Monoclinic ZrTiW2C3 from first principles

This crystal was modelled from Ti2W2C3 (C2/m; itself a constructed crystal) by making a 1 + 1 superlattice of Ti and Nb (100) planes (on the ordered crystal's own axes), then replacing Nb by Zr.

How was it computed?
Structure relaxed by r2SCAN in the program VASP. Also run on that structure: RPA@r2SCAN (VASP). Relaxed separately: PBEsol (Quantum ESPRESSO) and the machine-learned potential PET-OMat-S.

Computing times, on virtual CPUs of a shared Intel Xeon server
Method | k-points | One run
r2SCAN (VASP) | 13×13×8 | not given
PBEsol (Quantum ESPRESSO) | 13×13×8 | 2.9 min on 16 CPUs
mBEEF (VASP) | 13×13×8 | not given
RPA@r2SCAN (VASP) | n/a | not given
PET-OMat-S | n/a | under 1 s on 1 CPU
One run is the wall time to compute the 7-atom cell from scratch, at fixed geometry with those k-points, plus any analysis of its bands, orbitals and charges, which differs between methods. The RPA's time for a cell covers about twenty starts of its program, on the primitive cell and several k-meshes, which count as one run.

The formation energy's elemental references include diamond-cubic C. The RPA's numerical error is about 5 meV per atom in a crystal with a clear gap and 15 in one without, or at times three times that, so it doesn't resolve smaller differences. The density of states is a broadened average over interpolated bands, and can be 20% or more from the value at the Fermi level itself.

What does the calculation predict?
Method | Formation energy (eV/atom) | Volume per atom (Å³) | Bulk modulus (GPa) | Density of states at E_F (states/eV per atom)
r2SCAN | −0.589 | 12.20 | n/a | 0.38
PBEsol | −0.560 | 11.91 | n/a | 0.38
RPA@r2SCAN | −0.536 | n/a | n/a | n/a
PET-OMat-S | −0.513 | 12.24 | 232 | n/a

It has no band gap in r2SCAN.

What is known of its stability?
At 0 K, PET-OMat-S finds no imaginary vibration in a supercell of 56 atoms.

Where are the atoms?
The crystal is monoclinic (Cm). Its primitive cell in extended XYZ format, in Å:
7
Lattice="-3.1337 0 0 1.5668 1.1089 -5.1155 0 -5.3588 0.1433" pbc="T T T"
C -1.567 1.031 -5.06
C -1.567 -0.784 -2.549
C 0 -3.459 -2.518
Zr -1.567 -4.32 -1.096
Ti 0 0.125 -3.823
W -1.567 -2.634 -3.635
W 0 -1.599 -1.352